Relaxed point defects in Hf3SbN (Cmcm)

Each is one defect in a periodic cell, named by the atoms that it adds and removes. Nearby atoms may have rearranged, and its site needn't be the most stable one. Unless it was free, the lattice is the bulk crystal's, which may come from another functional.

One N vacancy (Hf36N11Sb12), relaxed in r2SCAN:
59
Lattice="-10.4558 0 0 5.2279 5.7758 8.6775 0 23.1031 17.3549" pbc="T T T"
N -6.9 0 0
N -3.556 0 0
Sb -8.717 2.786 2.22
Sb -5.228 2.788 2.219
Sb -1.738 2.786 2.22
Hf -6.955 4.376 3.927
Hf -3.501 4.376 3.927
Hf 0 4.377 3.904
N -5.228 5.799 4.381
Hf -1.74 5.296 6.503
Hf 1.74 5.296 6.503
Hf -5.228 5.373 6.637
Sb -5.228 8.66 6.576
Hf 0 7.245 8.276
Hf -3.363 7.262 8.283
Hf 3.363 7.262 8.283
N -6.978 11.552 8.677
N -3.478 11.552 8.677
N 0 11.552 8.677
Hf -1.743 10.087 9.134
Hf 1.743 10.087 9.134
Hf -5.228 10.11 9.165
Hf -6.967 12.119 10.837
Hf -3.489 12.119 10.837
Hf 0 12.085 10.835
Sb -8.728 14.362 10.834
Sb -1.727 14.362 10.834
Hf -6.98 15.836 12.612
Hf -3.476 15.836 12.612
Hf 0 15.83 12.623
N -3.478 11.577 13.007
N 3.478 11.577 13.007
N -8.706 17.301 13.025
N -1.749 17.301 13.025
Hf -5.228 13.048 13.409
Hf -1.752 13.043 13.42
Hf 1.752 13.043 13.42
Sb -3.501 14.517 15.199
Sb 3.501 14.517 15.199
Hf -5.228 16.794 15.197
Hf -1.739 16.76 15.196
Hf 1.739 16.76 15.196
Hf -6.971 18.792 16.898
Hf -3.484 18.792 16.898
Hf 0 18.768 16.867
Hf -8.59 21.617 17.749
Hf -1.865 21.617 17.749
Hf -5.228 21.634 17.757
Hf 0 23.506 19.395
Sb 0 20.219 19.457
Hf -6.968 23.583 19.53
Hf -3.488 23.583 19.53
N 0 23.08 21.652
Hf -5.228 24.502 22.129
Hf -1.727 24.503 22.105
Hf 1.727 24.503 22.105
Sb -3.49 26.092 23.812
Sb 0 26.091 23.814
Sb 3.49 26.092 23.812
